Relaxed surfaces of Cu2BeSiS4 (I-4)

Miller indices refer to the conventional cell with roughly a = 5.2 Å, c = 9.9 Å. A slab's termination, or an adsorbate's site, needn't be the most stable one. Unless it was free, the lattice is the bulk crystal's, which may come from another functional.

A (112) slab (4 Be, 8 Cu, 16 S and 4 Si atoms), relaxed in r2SCAN+rVV10 with the first 12 atoms held:
32
Lattice="6.142 0 0 0 7.2829 0 0 0 25.9063" pbc="T T F"
Be 3.983 0 10.828
Si 0.912 1.821 10.828
Cu 3.983 3.641 10.828
Cu 0.912 5.462 10.828
S 3.943 7.199 12.935
S 0.894 1.921 12.972
S 3.824 3.725 13.097
S 0.794 5.361 13.107
Cu 1.824 0 13.761
Cu 4.895 1.821 13.761
Be 1.824 3.641 13.761
Si 4.895 5.462 13.761
S 2.265 7.091 6.885
S 5.146 5.262 7.099
S 2.066 3.693 7.185
Si 3.144 5.437 7.866
Cu 2.532 1.661 8.01
Cu 0.359 6.808 8.038
Be 0.301 4.08 8.086
S 6.082 3.555 10.024
S 3.08 5.561 10.039
S 5.965 0.11 10.118
S 2.953 1.725 10.205
S 1.814 3.605 15.839
S 4.887 5.615 15.923
S 1.629 0.196 16.061
S 4.67 1.777 16.085
Be 5.785 0.149 16.213
Cu 5.808 3.618 16.229
Cu 2.691 5.588 16.181
Si 2.645 1.925 16.998
S 2.549 2.118 18.939

A (112) slab (6 Be, 12 Cu, 24 S and 6 Si atoms), relaxed in r2SCAN+rVV10 with the first 20 atoms held:
48
Lattice="6.142 0 0 0 7.2829 0 0 0 31.7712" pbc="T T F"
S 3.943 7.199 12.935
S 0.894 1.921 12.972
S 3.824 3.725 13.097
S 0.794 5.361 13.107
Cu 1.824 0 13.761
Cu 4.895 1.821 13.761
Be 1.824 3.641 13.761
Si 4.895 5.462 13.761
S 1.784 3.557 15.867
S 4.877 5.563 15.904
S 1.665 0.084 16.029
S 4.777 1.72 16.039
Be 5.807 0 16.693
Si 2.736 1.821 16.693
Cu 5.807 3.641 16.693
Cu 2.736 5.462 16.693
S 2.718 1.921 18.836
S 5.767 7.199 18.8
S 5.648 3.725 18.962
S 2.618 5.361 18.972
S 2.268 7.086 6.878
S 5.154 5.256 7.096
S 2.065 3.687 7.186
Si 3.149 5.431 7.854
Cu 2.537 1.653 8.008
Cu 0.366 6.805 8.041
Be 0.304 4.079 8.098
S 6.09 3.562 10.039
S 3.085 5.553 10.028
S 5.967 0.125 10.114
S 2.967 1.718 10.202
Si 0.935 1.825 10.833
Cu 3.971 3.648 10.839
Cu 0.923 5.503 10.795
Be 3.977 7.256 10.824
Be 3.65 3.636 19.629
Si 0.578 5.457 19.602
Cu 0.573 1.823 19.733
Cu 3.652 7.275 19.7
S 3.633 3.607 21.706
S 0.561 5.613 21.767
S 3.442 0.197 21.972
S 0.342 1.78 22.017
Cu 4.51 5.592 22.044
Be 1.453 0.144 22.075
Cu 1.483 3.62 22.089
Si 4.442 1.942 22.899
S 4.325 2.16 24.835
